Relaxed structures from a DFT study of the reaction Hf-O + H2 → Hf-H + H-O of one molecule with one Hf-O bond in amorphous HfO2

They can include metastable forms, forms that only their symmetry keeps from distorting, and reference structures, such as a clean host or a free molecule. Many lattices were held, and may come from another functional. Learned potentials proposed many of the starting structures, and made any amorphous part.

A cell of the film with the gas or its products, at a minimum along the reaction's path (2 H, 36 Hf and 72 O atoms), relaxed in r2SCAN+rVV10:
110
Lattice="10.5653 0.1429 -0.1577 0.1421 10.8623 -0.1032 -0.16 -0.1012 11.0849" pbc="T T T"
O 3.561 9.307 -0.115
O 1.929 2.588 -0.024
O 4.554 1.223 0.135
Hf 7.659 8.93 0.057
O 4.337 3.799 0.224
Hf 1.559 9.34 0.345
O 8.542 10.766 0.374
O 6.959 2.338 0.483
Hf 0.103 6.233 0.481
O 0.381 0.245 0.71
Hf 5.509 5.89 0.808
O 10.456 4.301 0.983
O 6.185 7.8 1.044
Hf 8.463 3.641 1.223
Hf 2.446 4.126 1.306
Hf 4.345 10.539 1.376
O 0.539 8.115 1.512
O 3.725 5.795 1.568
Hf 5.287 2.612 1.664
O 6.304 10.252 1.669
O 9.258 1.962 2.047
O 6.509 4.413 1.979
O 9.642 6.317 2.076
O 2.324 10.254 2.056
O 8.32 8.935 2.155
Hf 7.923 0.344 2.383
O 3.859 1.409 2.515
Hf 0.548 0.96 2.575
O 1.679 5.519 2.592
H 3.196 7.774 2.608
H 2.481 7.548 2.674
O 1.41 2.871 2.834
O 4.014 3.786 3.005
O 5.517 6.506 3.027
O 6.596 1.837 3.07
Hf 9.927 8.008 3.097
Hf 6.378 8.506 3.136
O 4.467 9.275 3.129
O 8.664 4.237 3.193
O 9.871 10.744 3.325
Hf 0.097 4.582 3.48
Hf 3.605 5.755 3.689
O 7.867 7.116 3.849
Hf 6.971 5.214 3.933
O 1.712 0.771 4.223
O 1.234 8.721 4.2
O 7.306 10.447 4.168
Hf 3.02 2.389 4.289
Hf 2.863 9.903 4.253
O 0.166 6.256 4.604
O 4.234 0.572 4.852
O 2.422 4.38 4.923
Hf 6.296 1.461 5.044
O 10.499 3.652 5.105
O 9.59 8.475 5.133
O 5.141 5.423 5.195
O 3.123 7.251 5.228
O 6.846 3.514 5.269
O 6.02 8.065 5.264
Hf 9.186 10.528 5.319
O 8.283 5.438 5.632
O 8.236 1.557 5.75
O 4.655 2.688 5.817
Hf 1.129 7.463 5.853
Hf 7.895 7.47 5.947
Hf 8.797 3.539 6.183
O 2.306 2.13 6.396
O 2.824 10.14 6.351
O -0.043 0.296 6.553
Hf 4.685 7.222 6.614
Hf 1.418 3.926 6.7
O 8.028 9.48 6.686
Hf 3.889 0.921 6.866
Hf 5.53 4.238 6.887
O 5.883 0.631 6.966
O 1.338 5.941 7.302
O 6.424 6.278 7.329
O 0.675 8.694 7.394
O 3.971 5.302 7.532
O 10.221 3.726 7.626
O 8.947 7.05 7.708
O 5.376 8.874 7.731
Hf 1.337 10.679 7.822
O 7.435 3.986 7.968
O 3.313 7.678 8.225
Hf 6.896 10.194 8.153
O 5.063 2.827 8.646
O 3.004 0.67 8.706
O 2.169 3.73 8.713
Hf 10.127 8.212 8.82
O 7.655 1.084 8.921
Hf 2.592 5.901 9.033
Hf 7.795 5.94 9.027
O 0.283 1.371 9.073
O 8.64 9.582 9.22
Hf 6.903 2.773 9.605
Hf 4.732 8.27 9.611
O 0.554 9.828 9.599
O 9.68 5.272 9.721
O 6.64 7.406 9.716
Hf 0.233 3.367 9.816
Hf 3.403 2.288 9.896
Hf 9.405 0.552 10.047
O 6.044 9.833 10.03
O 1.129 7.384 10.116
O 4.242 6.346 10.211
O 9.013 2.652 10.388
O 7.05 4.725 10.597
O 9.021 7.477 10.564
O 1.591 5.051 10.757

A cell of the film after the reaction (2 H, 36 Hf and 72 O atoms), relaxed in r2SCAN+rVV10:
110
Lattice="10.5653 0.1429 -0.1577 0.1421 10.8623 -0.1032 -0.16 -0.1012 11.0849" pbc="T T T"
O 3.553 9.335 -0.134
O 1.978 2.63 -0.014
O 4.587 1.261 0.103
O 4.403 3.848 0.145
Hf 7.612 8.889 0.136
Hf 5.595 5.854 0.438
Hf 1.552 9.327 0.365
O 8.558 10.727 0.388
O 6.961 2.362 0.506
Hf 0.095 6.22 0.483
O 0.394 0.246 0.72
O 10.399 4.303 0.94
Hf 8.448 3.674 1.237
O 6.268 7.649 1.237
Hf 2.546 4.185 1.277
Hf 4.364 10.566 1.357
O 0.478 8.124 1.495
O 3.92 5.874 1.563
O 6.342 10.237 1.608
Hf 5.284 2.674 1.667
O 9.26 1.99 2.024
O 6.467 4.548 1.965
O 2.343 10.23 2.048
O 9.616 6.299 2.073
O 8.341 8.974 2.212
Hf 7.934 0.39 2.368
H 4.972 6.907 2.414
O 3.857 1.445 2.464
O 1.653 5.539 2.468
Hf 0.557 0.976 2.58
O 1.405 2.886 2.801
O 3.974 3.827 2.969
O 6.575 1.865 3.063
H 2.92 7.64 3.065
Hf 9.924 7.982 3.098
O 4.552 9.407 3.1
O 8.636 4.247 3.21
Hf 6.428 8.648 3.239
O 5.314 6.773 3.324
O 9.845 10.834 3.35
Hf 0.101 4.574 3.451
Hf 3.417 5.898 3.71
Hf 6.919 5.221 3.94
O 7.791 7.094 3.856
O 1.751 0.728 4.178
Hf 3.006 2.389 4.245
Hf 2.844 9.756 4.161
O 7.289 10.471 4.161
O 1.099 8.777 4.251
O 0.184 6.259 4.567
O 4.23 0.58 4.812
O 2.312 4.405 4.872
Hf 6.259 1.472 5.045
O 10.45 3.637 5.077
O 9.511 8.458 5.127
O 5.127 5.456 5.238
O 6.814 3.522 5.263
O 6.025 8.154 5.348
Hf 9.193 10.542 5.328
O 3.047 7.292 5.36
O 8.248 5.441 5.642
O 8.197 1.55 5.762
O 4.625 2.699 5.808
Hf 1.064 7.49 5.877
Hf 7.861 7.468 5.964
Hf 8.766 3.531 6.174
O 2.783 10.122 6.31
O 2.277 2.134 6.353
O -0.063 0.33 6.579
Hf 4.661 7.224 6.627
Hf 1.364 3.902 6.668
O 8.029 9.508 6.708
Hf 3.84 0.888 6.8
Hf 5.499 4.245 6.89
O 5.84 0.621 6.971
O 1.24 5.929 7.281
O 6.408 6.285 7.384
O 0.596 8.714 7.406
O 3.927 5.312 7.527
O 10.192 3.678 7.614
O 8.906 7.07 7.724
O 5.371 8.848 7.769
Hf 1.324 10.669 7.823
O 7.426 3.98 7.973
O 3.238 7.708 8.191
Hf 6.876 10.19 8.155
O 5.069 2.856 8.643
O 3.001 0.667 8.678
O 2.132 3.726 8.686
Hf 10.083 8.223 8.848
O 7.648 1.054 8.927
Hf 2.485 5.901 8.972
Hf 7.801 5.926 9.019
O 0.302 1.358 9.103
O 8.6 9.558 9.252
Hf 6.908 2.739 9.598
Hf 4.641 8.274 9.589
O 0.536 9.82 9.614
O 9.698 5.268 9.678
Hf 0.231 3.35 9.826
Hf 3.41 2.288 9.857
O 6.465 7.191 9.917
O 6.043 9.737 10.049
Hf 9.402 0.538 10.067
O 4.097 6.358 10.138
O 1.088 7.385 10.12
O 9.002 2.63 10.373
O 7.091 4.669 10.576
O 8.941 7.417 10.558
O 1.591 5.061 10.744

A cell of the film with the gas or its products, at a minimum along the reaction's path (2 H, 36 Hf and 72 O atoms), relaxed in r2SCAN+rVV10:
110
Lattice="10.5653 0.1429 -0.1577 0.1421 10.8623 -0.1032 -0.16 -0.1012 11.0849" pbc="T T T"
O 1.906 2.666 -0.018
Hf 7.603 8.96 0.004
O 4.478 1.231 0.083
O 4.331 3.848 0.203
Hf 10.609 6.402 0.34
Hf 1.454 9.407 0.31
O 8.562 10.745 0.341
O 6.907 2.259 0.415
O 0.356 0.343 0.649
Hf 5.588 5.863 0.607
O 5.53 8.228 0.796
O 10.321 4.355 0.963
Hf 8.376 3.591 1.192
Hf 2.512 4.173 1.304
Hf 4.299 10.467 1.293
O 0.483 8.151 1.481
Hf 5.251 2.551 1.641
O 6.296 10.367 1.625
O 3.978 5.909 1.782
O 6.406 4.264 1.964
O 6.803 6.592 2.015
O 8.254 8.91 2.048
O 2.257 10.261 2.011
O 9.223 1.952 2.054
O 9.645 6.387 2.14
Hf 7.904 0.346 2.365
Hf 0.523 0.982 2.535
O 3.819 1.354 2.478
O 1.697 5.575 2.521
O 1.375 2.902 2.772
Hf 6.303 8.488 2.808
O 6.583 1.836 3.045
O 3.928 3.754 2.965
O 8.656 4.254 3.136
Hf 9.94 8.099 3.093
O 4.411 9.348 3.079
O 9.861 10.656 3.272
Hf 0.092 4.626 3.417
H 4.995 7.138 3.512
Hf 7.065 5.332 3.734
Hf 3.535 5.745 3.759
O 7.656 7.333 4.017
O 1.264 8.688 4.139
O 7.313 10.492 4.143
O 1.659 0.786 4.193
Hf 2.982 2.384 4.245
Hf 2.848 9.934 4.212
O 0.154 6.276 4.57
H 5.364 7.628 4.633
O 4.181 0.618 4.834
O 2.361 4.392 4.896
Hf 6.278 1.481 5.007
O 5.208 5.437 5.001
O 10.451 3.685 5.051
O 6.834 3.516 5.222
O 9.597 8.481 5.157
O 3.073 7.234 5.287
Hf 9.137 10.52 5.288
O 5.751 8.181 5.401
O 8.245 5.483 5.545
O 8.213 1.564 5.747
O 4.613 2.731 5.777
Hf 1.062 7.487 5.839
Hf 7.764 7.483 6.014
Hf 8.754 3.563 6.122
O 2.801 10.164 6.338
O 2.248 2.167 6.36
O -0.079 0.284 6.528
O 7.945 9.476 6.649
Hf 1.344 3.942 6.677
Hf 3.836 0.984 6.843
Hf 5.535 4.282 6.768
Hf 4.504 7.231 6.801
O 5.815 0.615 6.925
O 1.275 5.958 7.272
O 6.375 6.307 7.301
O 0.64 8.7 7.403
O 3.938 5.319 7.48
O 10.159 3.728 7.595
O 8.884 7.029 7.704
Hf 1.298 10.684 7.8
O 7.377 4.005 7.928
O 5.381 8.767 7.87
Hf 6.814 10.204 8.122
O 3.198 7.727 8.304
O 5.007 2.816 8.598
O 2.942 0.719 8.67
O 2.092 3.776 8.705
O 7.63 1.082 8.85
Hf 10.058 8.214 8.797
Hf 7.779 5.901 9.033
O 0.258 1.393 9.057
Hf 2.458 5.921 9.052
O 8.519 9.539 9.197
Hf 6.835 2.742 9.55
O 0.425 9.848 9.562
O 9.662 5.281 9.687
Hf 0.187 3.368 9.816
Hf 4.644 8.277 9.769
Hf 3.356 2.309 9.871
O 6.518 7.182 9.947
Hf 9.341 0.57 9.995
O 6.015 9.861 10.002
O 1.043 7.393 10.09
O 4.079 6.32 10.196
O 8.968 2.643 10.363
O 8.953 7.464 10.535
O 7.051 4.628 10.568
O 1.562 5.108 10.805
O 3.214 9.372 10.797

A cell of the film after the reaction (2 H, 36 Hf and 72 O atoms), relaxed in r2SCAN+rVV10:
110
Lattice="10.5653 0.1429 -0.1577 0.1421 10.8623 -0.1032 -0.16 -0.1012 11.0849" pbc="T T T"
O 1.905 2.665 -0.02
O 4.476 1.216 0.093
Hf 7.561 8.931 0.064
O 4.332 3.835 0.195
Hf 10.611 6.404 0.339
Hf 1.455 9.415 0.319
O 6.9 2.271 0.413
O 8.534 10.728 0.361
Hf 5.597 5.888 0.609
O 0.338 0.344 0.664
O 5.516 8.199 0.804
O 10.327 4.357 0.972
Hf 8.376 3.594 1.202
Hf 2.514 4.186 1.296
Hf 4.305 10.446 1.301
O 0.468 8.164 1.478
Hf 5.246 2.55 1.644
O 3.954 5.886 1.738
O 6.286 10.327 1.662
O 6.4 4.27 1.972
O 6.851 6.597 1.997
O 2.251 10.274 2.012
O 9.207 1.947 2.059
O 9.667 6.389 2.147
O 8.238 8.907 2.104
Hf 7.894 0.321 2.385
Hf 0.512 0.997 2.544
O 3.827 1.349 2.488
O 1.706 5.585 2.53
O 1.382 2.909 2.772
Hf 6.259 8.431 2.917
O 6.583 1.826 3.045
O 3.943 3.762 2.974
O 8.66 4.267 3.138
Hf 9.936 8.101 3.099
O 4.374 9.319 3.087
O 9.85 10.672 3.299
Hf 0.099 4.635 3.421
H 5.026 7.029 3.447
Hf 7.056 5.331 3.737
Hf 3.554 5.769 3.734
O 7.685 7.292 4.034
O 1.249 8.698 4.139
O 1.651 0.8 4.197
Hf 2.984 2.39 4.245
Hf 2.826 9.941 4.211
O 7.29 10.49 4.188
O 0.158 6.28 4.587
O 4.185 0.616 4.841
O 2.378 4.396 4.902
Hf 6.277 1.504 5.008
O 10.459 3.674 5.047
O 5.211 5.498 5.057
O 6.835 3.538 5.206
O 9.607 8.49 5.17
O 3.076 7.26 5.256
O 5.833 8.347 5.31
Hf 9.135 10.53 5.309
O 8.275 5.469 5.559
H 5.894 9.285 5.569
O 8.205 1.574 5.758
O 4.631 2.732 5.793
Hf 1.077 7.494 5.845
Hf 7.839 7.464 6.023
Hf 8.766 3.566 6.124
O 2.801 10.169 6.338
O 2.26 2.166 6.357
O -0.078 0.297 6.535
Hf 1.352 3.939 6.668
Hf 4.544 7.244 6.716
O 7.958 9.47 6.679
Hf 5.545 4.295 6.765
O 5.82 0.557 6.898
Hf 3.844 0.987 6.854
O 1.296 5.952 7.258
O 6.413 6.364 7.267
O 0.645 8.703 7.415
O 3.975 5.345 7.479
O 10.165 3.732 7.596
O 8.936 7.011 7.711
O 5.368 8.8 7.827
Hf 1.296 10.689 7.809
O 7.37 4.029 7.933
O 3.226 7.707 8.244
Hf 6.83 10.206 8.164
O 5.01 2.787 8.594
O 2.939 0.713 8.674
O 2.108 3.776 8.695
Hf 10.062 8.23 8.816
O 7.623 1.093 8.856
Hf 2.478 5.917 9.029
Hf 7.793 5.915 9.045
O 0.246 1.392 9.065
O 8.524 9.544 9.223
Hf 6.833 2.758 9.556
O 0.428 9.861 9.574
O 9.661 5.275 9.698
Hf 4.633 8.272 9.735
Hf 0.191 3.367 9.814
Hf 3.36 2.3 9.882
O 6.514 7.199 9.928
Hf 9.332 0.571 10.022
O 6.003 9.846 10.017
O 1.047 7.401 10.093
O 4.084 6.324 10.181
O 8.966 2.649 10.371
O 8.936 7.451 10.543
O 7.048 4.644 10.57
O 1.562 5.108 10.793
O 3.215 9.358 10.795

A cell of the film with the gas or its products, at a minimum along the reaction's path (2 H, 36 Hf and 72 O atoms), relaxed in r2SCAN+rVV10:
110
Lattice="10.7145 0.1973 -0.1359 0.1943 10.854 0.1814 -0.1322 0.1813 10.7208" pbc="T T T"
Hf 9.146 7.627 0.043
Hf 10.039 4.165 0.084
Hf 9.467 10.956 0.074
Hf 1.763 1.151 0.17
O 6.341 1.885 0.192
O 10.431 2.152 0.255
O 8.148 3.99 0.257
O 2.405 8.405 0.333
O 3.953 3.95 0.543
O 5.833 5.986 0.483
Hf 6.63 9.383 0.471
O 3.47 10.796 0.844
O 8.616 9.31 1.066
O 0.213 7.513 1.224
Hf 4.17 7.081 1.251
O 0.591 10.501 1.302
O 8.617 0.94 1.556
O 8.613 6.432 1.562
O 2.345 6.244 1.679
Hf 2.477 4.189 1.832
O 1.705 2.242 1.883
O 0.163 4.648 1.945
O 6.39 7.952 1.942
O 6.38 3.861 2.137
Hf 6.939 1.903 2.21
Hf 1.65 8.909 2.198
O 6.334 10.534 2.151
Hf 10.431 1.67 2.482
Hf 6.792 5.848 2.455
O 3.659 8.619 2.491
Hf 4.261 10.675 2.704
O 4.622 1.717 2.84
O 4.664 5.903 2.836
Hf 10.212 6.475 2.9
O 8.856 2.786 3.054
O 2.428 10.561 3.54
O 0.628 7.975 3.689
Hf 6.918 8.974 3.686
O 3.164 4.027 3.854
O 8.272 5.372 3.88
O 10.723 10.942 4.032
O 8.807 7.791 4.13
O 6.281 6.993 4.199
O 8.347 10.322 4.173
O 6.618 1.885 4.326
O 0.498 2.361 4.357
O 0.175 5.019 4.437
O 5.233 9.808 4.381
Hf 4.635 2.63 4.643
Hf 9.37 3.88 4.706
Hf 4.392 6.044 4.841
Hf 10.099 9.171 4.909
Hf 1.477 0.429 5.127
H 4.917 0.566 5.052
O 5.472 4.35 5.275
O 2.808 2.002 5.388
Hf 7.653 0.652 5.502
Hf 1.694 3.872 5.46
O 3.68 7.874 5.476
H 4.908 0.898 5.74
O 2.523 5.733 5.691
Hf 7.666 6.696 5.703
O 8.93 2.116 5.773
O 7.022 8.814 5.884
O 10.731 7.318 6.213
O 1.116 9.414 6.222
Hf 4.834 9.205 6.398
O 10.653 4.035 6.46
O 8.365 4.899 6.454
O 5.902 6.397 6.611
O 9.308 10.118 6.696
O 3.364 10.62 6.653
Hf 2.014 7.395 6.822
O 4.92 2.321 6.883
O 0.788 1.102 6.989
O 2.497 3.547 7.311
O 6.81 11.039 7.313
Hf 5.93 4.308 7.378
O 8.533 7.341 7.497
Hf 2.925 1.564 7.608
Hf 9.469 2.653 7.643
Hf 10.079 5.894 7.619
O 7.425 2.765 8.011
O 4.247 5.434 7.962
O 3.644 8.204 7.955
Hf 7.809 9.211 8.019
O 5.883 8.736 8.079
Hf 0.288 10.1 8.123
O 1.441 5.912 8.264
O 9.667 1.013 8.742
O 1.329 8.425 8.711
O 4.247 0.362 8.825
Hf 5.972 1.474 8.774
O 9.924 4.163 8.798
O 6.6 5.353 8.987
Hf 5.307 6.955 8.992
O 4.98 3.327 9.062
Hf 2.95 4.421 9.171
O 9.603 9.396 9.362
O 1.753 10.91 9.351
O 2.42 2.424 9.471
Hf 3.211 9.517 9.495
O 10.062 6.457 9.68
O 7.385 10.82 9.801
O 7.256 8.062 9.865
O 3.403 6.512 10.025
Hf 1.358 6.836 10.334
O 4.804 8.668 10.492
O 1.399 4.722 10.575
Hf 5.998 4.159 10.691

A cell of the film with the gas or its products, at a minimum along the reaction's path (2 H, 36 Hf and 72 O atoms), relaxed in r2SCAN+rVV10:
110
Lattice="10.7145 0.1973 -0.1359 0.1943 10.854 0.1814 -0.1322 0.1813 10.7208" pbc="T T T"
Hf 6.151 4.104 -0.005
Hf 9.118 7.584 0.039
Hf 1.79 1.15 0.127
Hf 10.076 4.145 0.07
Hf 9.457 10.937 0.08
O 10.451 2.139 0.24
O 8.176 4.014 0.188
O 2.416 8.437 0.231
O 6.261 2.006 0.281
O 5.859 6.05 0.515
Hf 6.624 9.386 0.461
O 3.959 4.008 0.555
O 3.527 10.867 0.81
O 0.203 7.545 1.118
O 8.611 9.27 1.056
Hf 4.16 7.11 1.174
O 0.616 10.495 1.277
O 8.621 0.949 1.552
O 2.325 6.308 1.619
O 8.585 6.431 1.587
O 1.731 2.272 1.845
Hf 2.491 4.236 1.82
O 0.191 4.727 1.894
O 6.366 7.97 1.948
O 6.44 3.937 2.129
Hf 1.636 8.864 2.134
O 6.323 10.538 2.126
Hf 6.97 1.971 2.228
Hf 10.479 1.644 2.446
O 3.638 8.645 2.398
Hf 6.745 5.905 2.493
Hf 4.249 10.723 2.686
O 4.596 5.894 2.763
O 4.75 1.704 2.937
O 8.962 2.864 2.939
Hf 10.166 6.423 2.931
O 2.399 10.559 3.472
O 0.556 7.943 3.631
Hf 6.871 9.007 3.653
O 3.146 4.059 3.875
O 8.229 5.394 3.918
O 10.706 10.905 3.988
O 8.708 7.831 4.144
O 8.269 10.417 4.118
O 6.169 7.001 4.24
O 6.823 2.209 4.333
O 5.122 9.71 4.283
O 0.518 2.258 4.364
O 0.077 4.89 4.399
Hf 9.242 3.798 4.714
Hf 4.2 5.924 4.725
Hf 4.784 2.528 4.796
Hf 10.049 9.199 4.868
Hf 1.492 0.38 5.087
O 5.425 4.413 5.314
H 5.489 0.665 5.393
O 2.868 1.928 5.363
Hf 1.646 3.772 5.427
O 3.536 7.777 5.362
Hf 7.46 0.643 5.455
O 2.371 5.671 5.656
Hf 7.608 6.67 5.666
O 8.871 2.026 5.824
O 6.978 8.974 5.87
O 10.672 7.262 6.149
Hf 4.777 9.073 6.235
O 1.08 9.382 6.169
O 10.55 3.998 6.43
O 8.189 4.843 6.46
O 3.419 10.548 6.632
O 5.908 6.602 6.737
O 9.274 10.094 6.667
Hf 1.942 7.363 6.754
O 0.84 1.05 6.947
O 4.963 2.368 6.941
O 2.452 3.505 7.277
O 6.769 0.283 7.403
Hf 5.946 4.354 7.386
O 8.522 7.296 7.431
Hf 2.949 1.531 7.568
Hf 10.08 5.846 7.585
H 6.066 10.739 7.619
Hf 9.375 2.638 7.67
O 4.218 5.426 7.855
O 3.628 8.129 7.864
O 5.818 8.96 8.042
Hf 7.85 9.1 7.969
O 7.399 2.818 8.146
Hf 0.275 10.11 8.08
O 1.407 5.9 8.223
O 1.308 8.426 8.637
O 9.685 1.001 8.739
O 4.303 0.405 8.805
O 9.973 4.138 8.785
Hf 5.281 7.019 8.849
Hf 5.946 1.622 9.003
O 6.573 5.429 8.988
O 4.971 3.441 9.112
Hf 2.96 4.427 9.13
O 9.548 9.394 9.313
O 1.799 10.907 9.296
O 2.472 2.424 9.444
Hf 3.248 9.509 9.378
O 10.038 6.455 9.63
O 7.249 8.089 9.778
O 3.418 6.511 9.955
O 7.361 10.985 10.025
Hf 1.344 6.854 10.274
O 4.808 8.682 10.428
O 1.414 4.739 10.537

A cell of the film after the reaction (2 H, 36 Hf and 72 O atoms), relaxed in r2SCAN+rVV10:
110
Lattice="10.7145 0.1973 -0.1359 0.1943 10.854 0.1814 -0.1322 0.1813 10.7208" pbc="T T T"
Hf 1.772 1.186 0.133
Hf 10.03 4.134 0.062
Hf 9.137 7.593 0.054
Hf 9.467 10.949 0.062
O 6.191 1.99 0.237
O 10.405 2.117 0.184
O 8.129 4.011 0.211
O 2.399 8.403 0.316
O 3.927 3.97 0.529
O 5.835 6.011 0.548
Hf 6.636 9.351 0.462
O 3.484 10.819 0.785
O 8.632 9.274 1.061
Hf 4.157 7.098 1.216
O 0.208 7.513 1.185
O 0.583 10.525 1.348
O 8.591 0.947 1.522
O 2.338 6.243 1.629
O 8.586 6.43 1.586
Hf 2.454 4.197 1.811
O 1.639 2.264 1.867
O 0.151 4.672 1.901
O 6.376 7.961 1.952
O 6.373 3.882 2.146
O 6.328 10.553 2.107
Hf 6.913 1.911 2.198
Hf 1.639 8.92 2.19
Hf 10.416 1.624 2.452
Hf 6.746 5.859 2.481
O 3.647 8.634 2.453
Hf 4.265 10.699 2.674
O 4.564 1.743 2.832
O 4.625 5.949 2.84
Hf 10.2 6.459 2.894
O 8.831 2.773 3.006
O 2.429 10.566 3.497
O 0.622 7.941 3.655
Hf 6.914 8.984 3.656
O 3.133 4.057 3.828
O 8.211 5.329 3.91
O 10.734 10.908 3.988
O 8.789 7.758 4.144
O 8.355 10.326 4.121
O 6.254 7.026 4.228
O 6.552 1.846 4.29
O 5.237 9.833 4.311
O 0.443 2.324 4.361
O 0.097 4.966 4.41
Hf 4.649 2.654 4.647
Hf 9.293 3.784 4.689
Hf 4.319 6.09 4.822
Hf 10.094 9.163 4.878
Hf 1.477 0.427 5.087
O 2.806 2.023 5.31
O 5.442 4.421 5.253
Hf 1.652 3.881 5.396
O 3.662 7.917 5.447
Hf 7.43 0.5 5.482
O 2.443 5.771 5.621
Hf 7.659 6.598 5.65
O 8.754 2.043 5.79
O 7.062 8.941 5.887
H 5.609 0.232 6.001
O 10.749 7.308 6.184
O 1.133 9.406 6.174
Hf 4.849 9.328 6.338
O 10.578 4.016 6.432
O 8.216 4.758 6.451
O 9.339 10.011 6.649
O 3.365 10.681 6.554
O 5.925 6.508 6.672
O 4.951 2.341 6.795
Hf 2.027 7.447 6.781
O 0.869 1.052 6.98
O 2.481 3.587 7.232
Hf 5.894 4.347 7.359
O 8.555 7.206 7.421
Hf 2.995 1.623 7.488
O 7.223 0.342 7.571
Hf 9.254 2.751 7.615
Hf 10.164 5.868 7.587
O 4.181 5.484 7.846
O 3.653 8.287 7.93
Hf 7.878 9.015 7.943
H 8.098 0.586 8.003
O 5.899 8.943 8.061
Hf 0.279 10.13 8.062
O 7.307 2.884 8.18
O 1.452 5.93 8.239
O 9.502 1.03 8.628
O 1.324 8.45 8.667
O 4.22 0.414 8.771
O 9.946 4.169 8.782
Hf 5.249 7.046 8.859
Hf 5.914 1.544 8.96
O 4.895 3.39 9.034
O 6.493 5.417 8.991
Hf 2.935 4.435 9.121
O 9.542 9.413 9.32
O 2.392 2.419 9.382
Hf 3.168 9.571 9.507
O 1.597 10.864 9.472
O 10.063 6.478 9.636
O 7.264 8.046 9.797
O 3.418 6.514 9.974
O 7.33 11.017 10.116
Hf 1.352 6.841 10.309
O 4.79 8.683 10.447
O 1.387 4.722 10.534
Hf 5.961 4.245 10.686
